Relaxed point defects in Zn2SiO4 (I-42d)

Each is one defect in a periodic cell, named by the atoms that it adds and removes. Nearby atoms may have rearranged, and its site needn't be the most stable one. Unless it was free, the lattice is the bulk crystal's, which may come from another functional.

Sb in place of one Si atom (O64SbSi15Zn32, atomic moments summing to 0.8 μB), loosely relaxed in r2SCAN:
112
Lattice="7.0126 -7.0126 6.4412 7.0126 7.0126 6.4412 -7.0126 -7.0126 6.4412" pbc="T T T"
Sb -0.004 -0.01 0.238
O 0.12 -2.061 2.476
Zn 1.864 -1.111 2.52
Si 3.518 3.502 3.246
Zn -1.078 -1.728 4.012
O 2.165 0.103 4.006
O 2.149 -3.557 4.096
O -2.143 -3.363 4.119
Si 3.537 0.011 4.89
O -0.066 -5.66 5.51
O 0.119 -1.356 5.52
O 3.525 -5.632 5.644
Zn -1.687 -4.585 5.579
Zn 1.784 -2.394 5.649
O -3.331 -5.634 5.669
Zn 5.18 -4.579 5.659
Zn 5.286 2.427 5.655
O 3.435 -1.353 5.788
O 3.646 1.367 5.793
Si 0 0.001 6.429
Si 7.012 0.002 6.443
O 1.36 -3.626 7.107
O -1.348 -3.414 7.113
Zn 2.406 -5.29 7.218
Zn -4.431 -5.169 7.212
O 5.648 -3.405 7.158
O 5.651 3.637 7.16
O -1.351 -7.093 7.349
Zn 4.622 -1.734 7.299
O 1.355 0.115 7.342
Zn 2.4 1.773 7.252
O 5.152 -7.066 7.399
O -5.16 -6.952 7.401
O 1.349 -6.93 7.35
O 5.668 -0.088 7.366
Si 0.011 -3.514 8.021
Si 7.006 -3.551 8.056
Si 7.019 3.552 8.057
O -3.544 -9.183 8.734
O 3.546 -4.841 8.731
O 3.337 -9.178 8.771
O -3.339 -4.849 8.773
O 3.39 -2.133 8.764
Zn 8.75 -1.147 8.836
Zn 5.274 1.147 8.839
O 3.599 2.164 8.764
Zn 1.724 -8.096 8.878
Zn -1.725 -5.931 8.88
O 6.892 -4.951 8.915
O 0.103 -2.146 8.912
Zn 1.742 -1.076 8.855
O 0.088 -9.17 8.959
Zn 5.149 -5.901 8.963
O -0.093 -4.852 8.96
O 7.115 -2.213 8.991
O 6.907 2.216 8.994
Si 3.492 -10.514 9.688
Si 3.481 -3.501 9.654
O 4.881 -0.097 10.29
O 9.144 0.097 10.288
O -2.14 -7.112 10.391
O 4.846 -7.117 10.448
O 2.139 -6.913 10.388
Zn -1.099 -1.768 10.407
O 2.154 0.119 10.355
Zn -1.096 -8.774 10.47
Zn 1.095 -5.254 10.466
Zn 8.092 -5.285 10.45
O 4.862 -3.454 10.537
Zn 5.876 -1.77 10.458
Zn 8.15 1.771 10.458
O 2.155 -10.632 10.618
O -2.147 -10.412 10.59
O 2.147 -3.616 10.582
O 9.153 -3.647 10.558
O -2.159 -3.391 10.618
Si 3.539 0.011 11.224
Si 10.486 -0.012 11.221
Si 3.473 -7.023 11.331
O -0.14 -12.538 11.885
O 0.149 -1.493 11.869
O 0.093 -8.37 11.978
O -0.094 -5.653 11.977
O 6.893 -5.658 11.957
Zn 8.699 -2.428 12.021
O 7.078 -1.353 11.953
Zn 1.725 -9.436 12.096
Zn 5.229 -4.62 12.088
Zn 1.837 -2.445 12.095
O 3.486 -1.381 12.09
O 10.341 -1.378 12.11
O 3.364 -8.377 12.237
O 3.576 -5.658 12.227
Si 7.012 0.001 12.87
O 5.652 -3.391 13.549
O 1.362 -10.646 13.602
O 1.364 -3.607 13.601
O 8.359 -3.599 13.556
Zn 4.613 -8.784 13.693
Zn 2.393 -5.277 13.743
Zn 11.441 -1.842 13.652
Zn 4.609 -1.724 13.66
O 5.655 -7.124 13.782
O 1.343 -6.92 13.808
Si 7 -3.499 14.465
O 3.412 -9.177 15.203
O 3.623 -4.879 15.21
Zn 5.271 -5.936 15.297
O 6.909 -4.864 15.361
Si 3.533 -3.511 16.1
O 4.86 -7.132 16.797
Zn 8.111 -5.248 16.855

Bi in place of one Si atom (BiO32Si7Zn16, charge -1), loosely relaxed in r2SCAN:
56
Lattice="0 7.0126 -6.4412 7.0126 0 -6.4412 -7.0126 0 -6.4412" pbc="T T T"
O 0.128 4.912 -16.858
Zn -1.052 5.347 -15.351
O -2.104 6.976 -15.304
Si 3.472 6.996 -14.452
O 0.057 5.657 -13.745
Zn 1.684 4.584 -13.631
O -3.519 5.62 -13.631
O 3.338 5.61 -13.597
Bi 0.015 0.23 -12.751
O 1.305 3.281 -12.209
O -1.406 3.603 -12.145
Zn 4.475 5.174 -12.069
Zn 2.589 1.781 -11.971
Zn -2.425 5.334 -12.04
O -1.338 6.951 -11.895
O 5.105 6.906 -11.775
O -4.96 6.988 -11.847
Si -0.029 3.468 -11.275
O 3.242 4.804 -10.614
O -3.536 2.151 -10.514
O 3.746 2.176 -10.493
O -3.512 4.845 -10.525
Zn -1.875 1.15 -10.373
O -0.136 2.111 -10.351
O 0.098 4.83 -10.392
Zn -5.159 5.87 -10.357
Zn 1.703 5.952 -10.394
Si -3.502 3.51 -9.621
Si 3.492 3.534 -9.641
Zn -5.827 1.834 -9.006
O -2.22 6.835 -8.955
O 2.086 0.09 -8.867
Zn -1.134 5.212 -8.891
Zn 1.079 1.746 -8.844
O -2.124 3.526 -8.754
O 4.834 3.783 -8.771
O 2.156 3.356 -8.729
O -4.863 3.495 -8.729
Si -3.483 0.024 -7.996
O 6.665 1.631 -7.933
O 0.096 5.453 -7.464
O -0.069 1.362 -7.302
Zn 5.152 2.569 -7.296
Zn 1.809 4.64 -7.278
O -3.383 1.421 -7.158
O 3.578 1.384 -7.168
Zn -1.709 2.401 -7.222
Si -0.001 0.005 -6.39
O 1.418 3.461 -5.777
O -1.354 3.646 -5.768
Zn 2.398 1.756 -5.655
O 1.371 0.083 -5.504
Si 0.036 3.565 -4.915
O -0.012 2.169 -4.093
Zn -1.623 1.115 -3.845
O 2.163 0.117 -2.461

Bi in place of one Si atom (BiO32Si7Zn16, atomic moments summing to 0.8 μB), loosely relaxed in r2SCAN:
56
Lattice="0 7.0126 -6.4412 7.0126 0 -6.4412 -7.0126 0 -6.4412" pbc="T T T"
O 0.109 4.919 -16.877
Zn -1.078 5.32 -15.358
O -2.167 6.932 -15.345
Si 3.532 7.004 -14.452
O -0.104 1.774 -14.001
O 0.076 5.662 -13.803
Zn 1.721 4.618 -13.672
O -3.61 5.646 -13.578
O 3.407 5.615 -13.603
Bi -7.01 7.011 -12.878
O 1.37 3.4 -12.19
O -1.394 3.609 -12.167
Zn -2.393 5.294 -12.095
Zn 2.535 1.846 -12.045
Zn 4.481 5.168 -12.043
O -1.349 6.939 -11.965
O 5.232 6.908 -11.765
Si -0.006 3.483 -11.316
O 3.724 2.171 -10.562
O 3.295 4.844 -10.559
O -3.517 2.14 -10.543
O -3.49 4.874 -10.542
O -0.103 2.095 -10.436
O 0.083 4.842 -10.423
Zn 1.694 5.933 -10.407
Zn -1.838 1.18 -10.343
Zn -5.169 5.833 -10.342
Si -3.504 3.507 -9.662
Si 3.51 3.506 -9.663
Zn -5.832 1.841 -8.981
Zn -1.178 5.173 -8.982
O 2.172 0.082 -8.902
Zn 1.082 1.693 -8.917
O -2.094 6.907 -8.892
O 2.173 3.293 -8.764
O -4.872 3.52 -8.783
O -2.136 3.493 -8.783
O 4.847 3.719 -8.764
Si -3.526 0.01 -8.012
O 0.11 5.238 -7.565
O -0.071 1.352 -7.361
Zn 5.17 2.529 -7.282
Zn 1.848 4.483 -7.283
O -3.401 1.398 -7.161
Zn -1.716 2.396 -7.231
O 3.614 1.367 -7.135
Si 0.003 0.001 -6.442
Zn 2.397 1.719 -5.653
O 1.399 3.406 -5.726
O -1.364 3.616 -5.75
O 1.355 0.073 -5.523
O -5.227 0.107 -5.321
Si 0.012 3.531 -4.874
Zn -1.689 1.081 -3.968
O -0.079 2.172 -3.982
O 2.099 0.108 -2.45

Bi in place of one Si atom (BiO64Si15Zn32, charge +1), loosely relaxed in r2SCAN:
112
Lattice="7.0126 -7.0126 6.4412 7.0126 7.0126 6.4412 -7.0126 -7.0126 6.4412" pbc="T T T"
O 0.101 -2.063 2.45
Zn 1.829 -1.153 2.566
Si 3.503 3.489 3.246
Zn -1.077 -1.731 4.016
O 2.166 0.109 3.99
O 2.154 -3.572 4.093
O -2.13 -3.372 4.122
Si 3.533 0.015 4.881
O -0.079 -5.667 5.498
O 0.123 -1.351 5.52
Zn -1.708 -4.604 5.582
Zn 1.781 -2.401 5.639
O 3.603 -5.651 5.72
O -3.378 -5.635 5.686
Zn 5.136 -4.457 5.661
Zn 5.295 2.395 5.656
O 3.43 -1.352 5.775
O 3.636 1.366 5.792
Bi 7.012 -7.012 6.444
Si 0 0 6.441
Si 7.013 0.001 6.457
O 1.365 -3.637 7.089
O -1.353 -3.43 7.107
Zn 2.395 -5.295 7.225
Zn -4.455 -5.134 7.218
O 5.635 -3.378 7.194
Zn 2.402 1.781 7.244
O 5.652 3.606 7.157
O -1.356 -7.088 7.335
O 1.356 -6.937 7.336
Zn 4.605 -1.709 7.298
O 5.667 -0.079 7.382
O 1.351 0.124 7.362
O 5.315 -7.135 7.507
O -5.318 -6.887 7.511
Si 0.014 -3.533 8
Si 7.011 -3.525 8.064
Si 7.013 3.526 8.064
O -3.568 -9.178 8.713
O 3.568 -4.847 8.714
O 3.358 -9.165 8.769
O -3.359 -4.86 8.768
O 3.374 -2.129 8.76
O 3.575 2.156 8.788
O 0.084 -9.154 8.94
Zn 1.728 -8.097 8.87
Zn -1.729 -5.929 8.87
O -0.086 -4.871 8.94
O 6.91 -4.947 8.894
O 0.109 -2.166 8.891
Zn 1.732 -1.077 8.864
Zn 8.771 -1.132 8.86
Zn 5.254 1.131 8.861
Zn 5.183 -5.86 9.006
O 7.128 -2.198 9.008
O 6.895 2.2 9.01
Si 3.489 -3.503 9.634
Si 3.509 -10.501 9.688
Zn -1.153 -1.828 10.315
O 4.815 -0.116 10.312
O 9.209 0.116 10.312
O -2.142 -7.098 10.384
O 4.847 -7.121 10.431
O 2.142 -6.927 10.383
O 2.066 0.102 10.427
Zn -1.084 -8.741 10.454
Zn 1.084 -5.283 10.453
Zn 8.09 -5.281 10.458
O 4.858 -3.438 10.535
Zn 5.882 -1.758 10.46
Zn 8.144 1.759 10.46
O 2.165 -10.581 10.609
O -2.153 -10.37 10.556
O 2.153 -3.654 10.554
O 9.142 -3.639 10.562
O -2.166 -3.444 10.608
Si 3.479 -7.027 11.322
Si 3.489 0.001 11.257
Si 10.535 -0.001 11.257
O -0.123 -12.333 11.816
O 0.126 -1.694 11.811
O 7.092 -1.346 11.94
O 0.076 -8.368 11.987
O -0.076 -5.656 11.987
O 6.889 -5.661 11.96
Zn 8.72 -2.41 12.024
Zn 1.718 -9.407 12.098
Zn 5.233 -4.611 12.079
Zn 1.878 -2.558 12.103
O 10.388 -1.378 12.128
O 3.375 -8.377 12.233
O 3.582 -5.659 12.215
O 3.409 -1.361 12.163
Si 7.013 0 12.865
O 8.365 -3.583 13.55
O 5.648 -3.377 13.531
O 1.361 -10.617 13.601
O 1.378 -3.634 13.636
Zn 4.611 -8.793 13.684
Zn 2.409 -5.303 13.74
Zn 11.466 -1.877 13.66
Zn 4.619 -1.718 13.666
O 5.661 -7.136 13.802
O 1.346 -6.932 13.824
Si 6.998 -3.48 14.443
O 3.439 -9.168 15.228
O 3.639 -4.883 15.203
Zn 5.28 -5.935 15.306
O 6.902 -4.846 15.336
Si 3.524 -3.509 16.076
Zn 8.164 -5.184 16.76
O 4.945 -7.116 16.869

Li in place of one Zn atom (LiO64Si16Zn31, charge -1), relaxed in r2SCAN:
112
Lattice="7.0126 -7.0126 6.4412 7.0126 7.0126 6.4412 -7.0126 -7.0126 6.4412" pbc="T T T"
Zn 1.764 -1.043 2.366
O 0.12 -2.155 2.528
Si 3.506 -3.502 3.22
O 2.146 0.081 3.943
Zn -1.085 -1.759 4.021
O 2.154 -3.619 4.137
O -2.152 -3.397 4.135
Si 3.511 -0.008 4.835
O -0.117 -5.655 5.538
O 0.107 -1.357 5.529
Zn 5.268 -4.599 5.638
Zn 1.757 -2.41 5.632
Zn 5.26 2.419 5.627
O -3.417 -5.656 5.73
O 3.607 -5.652 5.738
Zn -1.81 -4.619 5.662
O 3.41 -1.362 5.757
O 3.621 1.347 5.751
Si -6.989 -7.004 6.448
Si 0 -7.012 6.446
Si 0.004 0.002 6.435
O 1.359 -3.612 7.136
O -1.345 -3.389 7.126
O 5.659 -3.409 7.142
O 5.665 3.614 7.137
Li -4.569 -5.26 7.249
Zn 2.417 -5.259 7.246
Zn 2.417 1.753 7.246
O -5.649 -6.902 7.334
Zn 4.614 -1.763 7.255
O -1.344 -7.13 7.366
O 5.66 -7.111 7.351
O 1.359 -6.907 7.357
O 5.664 -0.107 7.354
O 1.356 0.105 7.353
Si -0.001 -3.507 8.047
Si 7.035 -3.515 8.044
Si 7.018 3.509 8.053
O -3.616 -9.165 8.746
O 3.411 -9.158 8.736
O 3.396 -2.164 8.743
O 3.621 2.159 8.74
Zn -1.81 -5.9 8.829
O -3.419 -4.863 8.763
O 3.607 -4.867 8.754
Zn 1.757 -8.11 8.86
Zn 5.268 -5.921 8.854
Zn 1.753 -1.094 8.861
Zn 8.763 -1.117 8.854
Zn 5.261 1.087 8.864
O 0.106 -9.163 8.964
O -0.118 -4.864 8.955
O 6.884 -4.847 8.992
O 0.104 -2.153 8.964
O 7.108 -2.152 8.97
O 6.909 2.151 8.964
Si 3.512 -10.511 9.657
Si -3.505 -3.522 9.652
Si 3.501 -3.511 9.667
O 4.858 -0.121 10.344
O 2.155 0.098 10.349
O -2.152 -7.122 10.357
O 4.86 -7.125 10.358
O 2.154 -6.9 10.355
Zn 8.133 -5.263 10.428
O 9.157 0.107 10.353
O 2.147 -10.6 10.549
Zn -1.085 -8.76 10.471
Zn 1.08 -5.258 10.457
Zn 5.915 -1.759 10.464
Zn -1.098 -1.747 10.47
Zn 8.092 1.752 10.476
O -2.153 -10.407 10.576
O 2.145 -3.614 10.58
O 9.168 -3.604 10.585
O -2.155 -3.385 10.589
O 4.85 -3.404 10.586
Si 3.505 -7.017 11.272
Si 3.508 0.016 11.282
Si 10.513 0.005 11.266
O -0.128 -12.684 11.942
O 0.121 -8.363 11.964
O -0.104 -5.658 11.968
O 6.92 -5.66 11.957
O 0.097 -1.354 11.964
O 7.117 -1.353 11.97
Zn 1.764 -9.477 12.126
Zn 5.271 -4.605 12.073
Zn 1.751 -2.389 12.079
Zn 8.766 -2.413 12.073
O 3.396 -8.367 12.188
O 3.616 -5.662 12.187
O 3.415 -1.367 12.168
O 10.408 -1.342 12.19
Si 0.006 -7.015 12.88
O 1.362 -10.629 13.599
O 1.356 -3.614 13.573
O 8.368 -3.612 13.581
O 5.661 -3.406 13.582
Zn 4.592 -8.769 13.693
Zn 2.416 -5.259 13.687
Zn 4.592 -1.75 13.682
Zn 11.627 -1.743 13.679
O 5.661 -7.114 13.792
O 1.356 -6.904 13.802
Si 7.016 -3.509 14.499
O 3.414 -9.153 15.205
O 3.617 -4.858 15.188
Zn 5.271 -5.915 15.301
O 6.919 -4.859 15.418
O 4.849 -7.115 16.789
Zn 8.133 -5.255 16.947

B in place of one Si atom (BO32Si7Zn16, charge +1, atomic moments summing to 1.8 μB), loosely relaxed in r2SCAN:
56
Lattice="0 7.0126 -6.4412 7.0126 0 -6.4412 -7.0126 0 -6.4412" pbc="T T T"
O 0.099 4.865 -16.786
O -2.154 6.904 -15.428
Zn -1.096 5.246 -15.27
Si 3.51 7.007 -14.506
O -0.103 1.185 -13.758
O 0.125 5.659 -13.797
Zn 1.77 4.592 -13.696
O -3.636 5.683 -13.56
O 3.418 5.665 -13.569
O 1.339 3.384 -12.202
O -1.341 3.597 -12.195
Zn 2.369 1.719 -12.082
Zn -2.417 5.239 -12.082
Zn 4.649 5.296 -12.082
O -1.353 6.887 -11.972
O 5.82 6.908 -12.01
Si 0.004 3.506 -11.258
O 3.582 2.15 -10.581
O -3.363 2.154 -10.589
O -3.645 4.86 -10.588
O 3.437 4.864 -10.579
Zn -1.72 1.078 -10.503
Zn -5.288 5.935 -10.505
Zn 1.781 5.917 -10.504
O -0.094 2.149 -10.345
O 0.121 4.858 -10.335
Si -3.504 3.507 -9.667
Si 3.51 3.506 -9.656
O 2.159 0.11 -8.989
O -2.145 6.917 -8.981
Zn -5.937 1.721 -8.829
Zn 1.1 1.768 -8.83
Zn -1.07 5.292 -8.829
O -4.856 3.36 -8.744
O 2.152 3.43 -8.732
O 4.868 3.582 -8.732
O -2.151 3.652 -8.744
Si -3.505 0.006 -8.064
O -0.12 1.355 -7.356
Zn -1.765 2.421 -7.255
O 0.106 5.827 -7.315
Zn 5.302 2.366 -7.239
Zn 1.714 4.648 -7.241
O -3.413 1.349 -7.127
O 3.641 1.329 -7.12
Si 0.003 0 -6.443
O 1.346 3.417 -5.754
O -1.334 3.63 -5.761
O -5.818 0.108 -5.569
Zn 2.423 1.774 -5.642
O 1.359 0.127 -5.53
Si 0.002 3.509 -4.817
Zn -1.774 1.097 -4.064
O -0.115 2.157 -3.893
O 2.15 0.098 -2.537
B 0 0 0.001

B in place of one Si atom (BO64Si15Zn32, charge -1), relaxed in r2SCAN:
112
Lattice="7.0126 -7.0126 6.4412 7.0126 7.0126 6.4412 -7.0126 -7.0126 6.4412" pbc="T T T"
B -0.001 0 0
Zn 1.698 -1.059 2.312
O 0.104 -2.194 2.547
Si 3.502 -3.508 3.239
O 2.142 0.094 3.884
Zn -1.101 -1.754 4.016
O -2.159 -3.41 4.137
O 2.146 -3.629 4.15
Si 3.49 -0.008 4.806
O -0.117 -5.657 5.549
O 0.095 -1.356 5.529
Zn 1.74 -2.421 5.634
Zn 5.25 2.426 5.612
O 3.589 -5.653 5.745
Zn 5.326 -4.716 5.656
Zn -1.775 -4.596 5.656
O 3.386 -1.354 5.735
O 3.601 1.349 5.722
O -3.407 -5.665 5.763
Si 0 0 6.442
Si 0.001 -7.013 6.462
O -1.354 -3.386 7.148
O 5.664 -3.408 7.12
O 5.652 3.588 7.137
Zn -4.716 -5.327 7.227
O 1.35 -3.602 7.161
Zn 4.596 -1.776 7.227
Zn 2.421 1.74 7.249
O 5.77 -7.092 7.274
O -5.77 -6.933 7.274
Zn 2.428 -5.25 7.27
O 5.657 -0.118 7.334
O -1.352 -7.129 7.375
O 1.354 -6.896 7.376
O 1.355 0.095 7.355
Si 7.012 -3.493 8.044
Si 7.012 3.492 8.044
Si -0.008 -3.491 8.077
O 3.43 -9.171 8.72
O -3.429 -4.856 8.721
O 3.41 -2.16 8.747
O 3.629 2.145 8.733
O -3.63 -9.16 8.772
Zn 5.314 -5.955 8.754
O 3.631 -4.866 8.773
Zn 8.763 -1.077 8.844
Zn 5.263 1.075 8.845
Zn 1.78 -8.12 8.853
Zn -1.779 -5.907 8.853
Zn 1.754 -1.102 8.867
O 0.119 -9.172 8.977
O -0.118 -4.854 8.978
O 6.907 -4.82 8.989
O 0.094 -2.142 8.999
O 7.111 -2.128 8.952
O 6.914 2.127 8.953
Si 3.508 3.501 9.644
Si 3.511 -3.505 9.681
O -2.159 -7.131 10.347
O 4.871 -7.108 10.325
O 2.159 -6.895 10.347
O 2.194 0.104 10.335
O 4.885 -0.099 10.372
O 9.14 0.098 10.371
Zn -1.105 -8.791 10.471
Zn 8.114 -5.259 10.457
Zn 1.106 -5.234 10.472
Zn 5.937 -1.75 10.48
Zn 8.089 1.75 10.48
O 2.148 -10.643 10.551
O -2.157 -10.441 10.604
O 2.158 -3.583 10.604
O 9.172 -3.603 10.577
O -2.147 -3.382 10.552
O 4.867 -3.384 10.592
Zn -1.058 -1.698 10.57
Si 3.522 -7.006 11.248
Si 3.52 -0.001 11.281
Si 10.505 0 11.28
O 0.117 -8.366 11.95
O -0.116 -5.66 11.949
O -0.08 -12.784 12.049
O 6.918 -5.659 11.969
O 7.131 -1.356 11.991
Zn 1.763 -9.44 12.054
Zn 5.273 -4.593 12.075
Zn 8.788 -2.417 12.097
Zn 1.686 -2.296 12.098
O 0.079 -1.242 12.05
O 3.411 -8.362 12.164
O 3.627 -5.659 12.176
O 3.423 -1.361 12.187
O 10.42 -1.348 12.204
Si 0 -7.013 12.863
O 1.36 -10.603 13.578
O 1.348 -3.606 13.561
O 8.366 -3.627 13.589
O 5.664 -3.412 13.602
Zn 4.593 -8.753 13.69
Zn 2.418 -5.238 13.668
Zn 4.586 -1.763 13.711
Zn 11.729 -1.687 13.667
O 5.658 -7.108 13.796
O 1.356 -6.895 13.775
Si 7.021 -3.523 14.518
O 3.384 -9.159 15.173
O 3.603 -4.854 15.188
Zn 5.259 -5.912 15.308
O 6.918 -4.871 15.441
Si 3.505 -10.515 16.085
O 4.82 -7.117 16.777
Zn 8.072 -5.316 17.011

B in place of one Si atom (BO64Si15Zn32, atomic moments summing to 0.9 μB), loosely relaxed in r2SCAN:
112
Lattice="7.0126 -7.0126 6.4412 7.0126 7.0126 6.4412 -7.0126 -7.0126 6.4412" pbc="T T T"
Zn 1.705 -1.081 2.359
O 0.08 -2.165 2.527
Si 3.498 -3.508 3.238
O 2.141 0.094 3.883
Zn -1.105 -1.76 4.037
O -2.156 -3.413 4.144
O 2.145 -3.627 4.153
Si 3.492 -0.011 4.809
O -0.117 -5.657 5.546
O 0.099 -1.355 5.532
Zn 5.32 -4.671 5.635
Zn 1.741 -2.421 5.643
Zn 5.246 2.415 5.611
Zn -1.769 -4.595 5.666
O 3.388 -1.358 5.737
O 3.597 1.348 5.721
O -3.416 -5.663 5.771
O 3.63 -5.67 5.778
Si 0.001 0 6.445
Si 0.001 -7.013 6.458
O 5.671 -3.422 7.116
O 5.656 3.614 7.113
Zn -4.678 -5.309 7.237
O 1.352 -3.603 7.168
O -1.353 -3.387 7.16
Zn 4.599 -1.778 7.227
Zn 2.422 1.742 7.25
O 5.805 -7.101 7.295
O -5.806 -6.923 7.297
Zn 2.42 -5.25 7.271
O 5.656 -0.122 7.347
O -1.355 -7.127 7.369
O 1.356 -6.898 7.37
O 1.356 0.099 7.358
Si 7.023 -3.503 8.039
Si 7.002 3.503 8.039
Si -0.005 -3.496 8.085
O 3.431 -9.164 8.732
O -3.429 -4.862 8.733
O 3.415 -2.159 8.748
O 3.631 2.148 8.736
O -3.64 -9.16 8.767
Zn 5.308 -5.932 8.801
O 3.641 -4.865 8.767
Zn 1.772 -8.112 8.856
Zn -1.771 -5.915 8.856
Zn 1.763 -1.098 8.856
Zn 8.764 -1.074 8.851
Zn 5.261 1.072 8.852
O 0.119 -9.166 8.983
O -0.119 -4.859 8.984
O 6.931 -4.847 8.97
O 0.105 -2.147 9.013
O 7.118 -2.145 8.95
O 6.907 2.145 8.951
Si 3.513 3.502 9.648
Si 3.515 -3.505 9.679
O -2.159 -7.132 10.347
O 4.872 -7.108 10.325
O 2.159 -6.894 10.347
O 4.872 -0.106 10.382
O 2.174 0.103 10.35
O 9.155 0.106 10.381
Zn -1.094 -8.777 10.476
Zn 8.119 -5.252 10.478
Zn 1.095 -5.248 10.476
Zn 5.942 -1.752 10.477
Zn -1.078 -1.717 10.537
Zn 8.084 1.751 10.477
O 2.15 -10.641 10.555
O -2.156 -10.43 10.597
O 2.156 -3.594 10.596
O 9.17 -3.599 10.584
O -2.149 -3.384 10.555
O 4.867 -3.385 10.595
Si 3.52 -7.002 11.25
Si 3.51 0 11.287
Si 10.516 0 11.287
O -0.093 -12.806 12.026
O 0.117 -8.367 11.964
O -0.117 -5.659 11.963
O 6.915 -5.657 11.973
O 7.131 -1.357 11.988
O 0.094 -1.219 12.026
Zn 1.767 -9.428 12.054
Zn 5.272 -4.593 12.084
Zn 8.783 -2.418 12.106
Zn 1.692 -2.342 12.076
O 3.415 -8.36 12.163
O 3.624 -5.654 12.177
O 3.383 -1.342 12.22
O 10.428 -1.349 12.212
Si 0 -7.013 12.877
B 0 0.002 12.853
O 1.356 -10.627 13.556
O 1.341 -3.591 13.558
O 8.366 -3.625 13.601
O 5.661 -3.41 13.609
Zn 4.592 -8.755 13.691
Zn 2.415 -5.235 13.668
Zn 4.593 -1.763 13.712
Zn 11.691 -1.704 13.677
O 5.658 -7.111 13.798
O 1.357 -6.89 13.789
Si 7.018 -3.517 14.525
O 3.382 -9.161 15.175
O 3.598 -4.854 15.19
Zn 5.25 -5.915 15.297
O 6.908 -4.866 15.455
Si 3.501 -10.514 16.089
O 4.84 -7.115 16.792
Zn 8.092 -5.295 16.977

Rh in place of one Si atom (O32RhSi7Zn16, charge -1), loosely relaxed in r2SCAN:
56
Lattice="0 7.0126 -6.4412 7.0126 0 -6.4412 -7.0126 0 -6.4412" pbc="T T T"
O 0.052 5.059 -16.98
O -2.104 6.93 -15.419
Zn -1.12 5.245 -15.324
Si -3.468 6.999 -14.503
O 0.062 5.657 -13.797
O -0.028 1.464 -13.662
Zn 1.703 4.6 -13.711
O -3.437 5.565 -13.708
O 3.345 5.625 -13.669
Rh 0.003 0 -12.336
O 1.401 3.437 -12.164
O -1.357 3.584 -12.185
Zn 2.483 1.78 -12.125
Zn 4.535 5.234 -12.126
Zn -2.383 5.262 -12.084
O -5.01 6.948 -12.139
O -1.34 6.941 -11.943
Si 0.005 3.441 -11.304
O -3.471 2.168 -10.562
O -3.536 4.847 -10.56
Zn -1.887 1.055 -10.514
O -0.046 1.954 -10.542
O 3.606 2.162 -10.546
O 3.411 4.852 -10.546
Zn -5.122 5.958 -10.512
Zn 1.729 5.85 -10.443
O 0.085 4.749 -10.306
Si -3.503 3.507 -9.639
Si 3.509 3.507 -9.621
O 2.109 0.085 -8.976
O -2.161 6.953 -8.955
Zn 1.124 1.769 -8.883
Zn -5.923 1.706 -8.769
O -4.884 3.418 -8.761
O -2.121 3.594 -8.76
Zn -1.085 5.307 -8.767
O 2.126 3.446 -8.739
O 4.891 3.567 -8.739
Si 3.474 0.014 -8.061
O -0.058 1.356 -7.355
O 3.442 1.448 -7.267
Zn -1.699 2.412 -7.269
O -3.341 1.387 -7.228
Zn 5.236 2.28 -7.206
Zn 1.783 4.734 -7.205
O 0.034 5.549 -7.218
Si 0.002 0 -6.438
O 5.016 0.066 -5.701
O 1.362 3.43 -5.743
O -1.396 3.577 -5.724
Zn 2.388 1.752 -5.644
O 1.345 0.073 -5.502
Si -0.001 3.574 -4.863
Zn -1.723 1.163 -4.001
O -0.081 2.266 -3.865
O 2.166 0.06 -2.514

Rh in place of one Si atom (O32RhSi7Zn16, charge +1), loosely relaxed in r2SCAN:
56
Lattice="0 7.0126 -6.4412 7.0126 0 -6.4412 -7.0126 0 -6.4412" pbc="T T T"
O 0.091 4.928 -16.871
O -2.184 6.907 -15.408
Zn -1.087 5.29 -15.329
Si -3.525 7.008 -14.479
O -0.093 1.573 -13.852
O 0.086 5.663 -13.808
Zn 1.732 4.628 -13.688
O 3.407 5.643 -13.605
O -3.604 5.654 -13.566
Rh -0.007 0.012 -12.857
O 1.36 3.407 -12.202
O -1.367 3.611 -12.169
Zn 2.504 1.846 -12.086
Zn 4.508 5.161 -12.089
Zn -2.384 5.284 -12.078
O -1.346 6.93 -11.965
O 5.426 6.907 -11.906
Si 0.005 3.485 -11.289
O -3.462 2.143 -10.558
O 3.66 2.158 -10.572
O -3.545 4.872 -10.556
O 3.354 4.854 -10.572
Zn -1.802 1.158 -10.385
O -0.084 2.082 -10.434
O 0.106 4.82 -10.351
Zn -5.207 5.858 -10.393
Zn 1.721 5.922 -10.444
Si -3.503 3.508 -9.66
Si 3.507 3.506 -9.663
O 2.191 0.109 -8.971
Zn 1.092 1.724 -8.887
Zn -5.852 1.796 -8.934
Zn -1.148 5.215 -8.923
O -2.086 6.926 -8.906
O 2.158 3.358 -8.755
O -4.868 3.462 -8.762
O -2.136 3.55 -8.763
O 4.859 3.657 -8.76
Si 3.531 0.004 -8.042
O -0.081 1.35 -7.367
O 0.095 5.45 -7.395
O -3.402 1.37 -7.16
Zn -1.727 2.384 -7.246
Zn 5.174 2.502 -7.244
Zn 1.84 4.521 -7.241
O 3.615 1.356 -7.124
Si 0.004 0 -6.446
O -1.355 3.605 -5.76
O 1.372 3.402 -5.729
Zn 2.391 1.73 -5.64
O -5.424 0.096 -5.482
O 1.354 0.083 -5.524
Si 0.001 3.529 -4.848
Zn -1.716 1.092 -4.002
O -0.1 2.191 -3.915
O 2.095 0.086 -2.465
